Relaxed structures: R3m NiS(11-20) on C2/c Y2SiO5(20-1)

7 cells of NiS(11-20) on 2 of Y2SiO5(20-1), with [1-10-4] along [010]; the film is strained by +3.3% and −2.8% in the plane and +0.1% along its normal. The learned potential PET-MAD placed the film on the substrate, for up to three pairs of terminations. DFT then relaxed up to 6 Å on each side of the interface, with the rest of the substrate held and the rest of the film rigid, and the same atoms of each slab alone.

The strained slab of R3m NiS(11-20) alone (63 Ni and 63 S atoms), relaxed in r2SCAN+rVV10:
126
Lattice="6.704 0 0 0 17.875 0 0 0 26.88" pbc="T T F"
S 0.994 1.402 6.894
S 3.861 6.482 6.871
S 0.049 11.579 6.885
S 3.017 16.776 7.014
S 6.021 4.098 7.121
S 2.2 9.175 7.12
S 5.04 14.232 7.078
Ni 5.698 1.917 7.703
Ni 3.872 4.4 7.743
Ni 1.868 6.983 7.682
Ni 4.753 12.069 7.687
Ni 0.945 17.187 7.711
Ni 0.066 9.498 7.757
Ni 2.923 14.633 7.757
Ni 0.966 3.199 8.31
Ni 3.844 8.265 8.303
Ni 6.696 13.389 8.309
Ni 2.574 0.899 8.355
Ni 5.435 6.054 8.37
Ni 1.628 11.155 8.376
Ni 4.645 16.136 8.369
S 2.054 5.025 8.69
S 4.933 10.104 8.687
S 3.006 12.699 8.741
S 1.096 15.216 8.699
S 5.86 17.83 8.704
S 3.927 2.473 8.751
S 0.126 7.577 8.757
S 2.168 0.23 10.38
S 0.271 2.77 10.366
S 5.053 5.362 10.392
S 3.139 7.862 10.36
S 1.232 10.475 10.394
S 6.007 12.962 10.36
S 4.119 15.57 10.386
Ni 6.687 0.428 10.721
Ni 4.776 2.979 10.726
Ni 2.861 5.528 10.716
Ni 0.95 8.079 10.733
Ni 5.736 10.631 10.712
Ni 3.823 13.19 10.732
Ni 1.912 15.739 10.711
S 4.923 0.955 11.941
Ni 1.599 1.815 11.945
S 3.008 3.509 11.938
Ni 6.395 4.366 11.931
S 1.095 6.059 11.94
Ni 4.472 6.926 11.948
S 5.883 8.617 11.938
Ni 2.567 9.47 11.931
S 3.97 11.163 11.938
Ni 0.642 12.033 11.947
S 2.053 13.723 11.937
Ni 5.439 14.578 11.937
S 0.14 16.272 11.927
Ni 3.519 17.138 11.937
Ni 6.674 0.454 13.203
Ni 4.758 3.007 13.203
Ni 2.843 5.561 13.203
Ni 0.928 8.114 13.203
Ni 5.716 10.668 13.203
Ni 3.801 13.222 13.203
Ni 1.885 15.775 13.203
S 2.211 0.123 13.54
S 0.295 2.676 13.54
S 5.084 5.23 13.54
S 3.169 7.783 13.54
S 1.253 10.337 13.54
S 6.042 12.89 13.54
S 4.126 15.444 13.54
S 5.562 0.122 15.096
S 3.647 2.675 15.096
S 1.731 5.229 15.096
S 6.52 7.783 15.096
S 4.604 10.336 15.096
S 2.689 12.89 15.096
S 0.773 15.443 15.096
Ni 3.332 0.452 15.48
Ni 1.417 3.006 15.48
Ni 6.205 5.56 15.48
Ni 4.29 8.113 15.48
Ni 2.374 10.667 15.48
Ni 0.459 13.22 15.48
Ni 5.247 15.774 15.48
S 1.571 1.011 16.654
Ni 4.929 1.888 16.709
S 6.359 3.565 16.654
Ni 3.013 4.442 16.709
S 4.444 6.119 16.654
Ni 1.098 6.995 16.709
S 2.528 8.672 16.654
Ni 5.887 9.549 16.709
S 0.613 11.226 16.654
Ni 3.971 12.102 16.709
S 5.401 13.779 16.654
Ni 2.056 14.656 16.709
S 3.486 16.333 16.654
Ni 0.14 17.21 16.709
Ni 3.319 0.722 18.094
Ni 1.403 3.275 18.094
Ni 6.192 5.829 18.094
Ni 4.277 8.382 18.094
Ni 2.361 10.936 18.094
Ni 0.446 13.489 18.094
Ni 5.234 16.043 18.094
S 5.524 0.364 18.291
S 3.608 2.917 18.291
S 1.693 5.471 18.291
S 6.481 8.025 18.291
S 4.566 10.578 18.291
S 2.651 13.132 18.291
S 0.735 15.685 18.291
Ni 0.882 0.844 18.843
Ni 5.67 3.397 18.843
Ni 3.755 5.951 18.843
Ni 1.84 8.504 18.843
Ni 6.628 11.058 18.843
Ni 4.713 13.611 18.843
Ni 2.797 16.165 18.843
S 2.504 0.048 20.011
S 0.589 2.601 20.011
S 5.377 5.155 20.011
S 3.462 7.708 20.011
S 1.547 10.262 20.011
S 6.335 12.815 20.011
S 4.42 15.369 20.011
